Relaxed structures: In0.375Ga0.625As0.625P0.375/In0.5Al0.3125Ga0.1875P on GaAs(001)

Each layer is strained to the substrate's lattice, and an alloy is one quasirandom cell.

A superlattice of the two layers (Al9As14Ga20In19P34), relaxed in r2SCAN:
96
Lattice="7.9917 0 0 0 7.9917 0 0 0 34.4705" pbc="T T T"
Ga 0.111 4.008 0.627
Ga 3.913 4.013 0.637
In 0.062 7.988 0.702
Ga 3.939 7.982 0.661
As 6.004 3.995 1.896
P 5.871 0.017 1.988
P 2.021 4.016 2.1
P 2.13 -0.001 2.206
Ga 2.079 2.038 3.507
In 5.911 1.998 3.537
Ga 2.053 5.973 3.501
In 5.947 6.013 3.504
As 0.101 1.983 4.93
As 0.1 6.022 4.939
P 3.887 2.092 5.06
As 3.902 5.909 5.097
Ga 3.946 3.939 6.54
In 0.015 4 6.544
In 0.072 0.008 6.606
In 3.927 0.059 6.591
As 2.085 3.984 8.104
As 5.882 3.978 8.06
P 1.999 0.02 8.218
As 5.996 0.018 8.184
Ga 1.981 1.984 9.531
Ga 2.03 6.018 9.484
Ga 5.948 5.958 9.532
Ga 6.006 2.037 9.579
P 0.028 2.09 10.872
As 0.024 5.898 10.874
As 3.963 1.978 10.975
As 3.959 6.013 10.984
Ga 0.1 3.94 12.342
In 0.027 0.045 12.378
Ga 3.955 0.007 12.444
Ga 3.921 3.988 12.36
As 5.998 3.971 13.629
P 5.899 0.02 13.755
P 2.025 3.967 13.806
P 2.079 0.016 13.908
Ga 2.029 5.963 15.167
In 5.964 5.993 15.235
Ga 2.07 2.017 15.256
In 5.91 1.997 15.302
As 0.1 2.079 16.706
As 0.12 5.903 16.669
P 3.878 1.996 16.82
As 3.87 5.981 16.769
Al 3.929 0.014 18.17
Al 0.053 4.008 18.184
Al 3.939 3.966 18.162
In 0.063 7.971 18.225
P 5.984 4.068 19.416
P 5.87 7.904 19.531
P 2.005 3.978 19.576
P 2.126 0.005 19.703
Ga 2.037 5.952 20.943
Ga 5.947 5.952 20.884
Al 2.03 2.025 20.976
In 5.952 2.025 20.951
P 7.977 5.984 22.173
P 0.101 1.992 22.314
P 4.004 5.878 22.305
P 3.883 2.105 22.437
In 0.034 4.034 23.797
Al 3.97 4.031 23.804
In 0.036 7.939 23.794
In 3.967 7.947 23.802
P 5.889 4.002 25.168
P 6 0.002 25.285
P 2.112 4.108 25.281
P 2 7.881 25.396
In 2.036 2.032 26.77
In 5.958 2.039 26.767
Ga 2.037 5.959 26.769
In 5.963 5.96 26.767
P 0.109 5.875 28.142
P 7.99 2.117 28.263
P 3.894 5.995 28.257
P 4.002 1.992 28.383
Al 0.037 4.036 29.629
Al 3.973 4.032 29.62
In 0.031 7.953 29.603
Al 3.972 7.951 29.646
P 5.989 4.118 30.901
P 2.019 4.003 30.993
P 5.909 7.875 31.012
P 2.091 7.991 31.086
Al 2.03 2.024 32.356
In 5.964 2.035 32.375
Ga 2.025 5.974 32.367
Ga 5.969 5.959 32.407
P 0.124 2.084 33.731
P 0.032 5.919 33.682
P 3.874 2.006 33.827
P 3.964 5.987 33.762
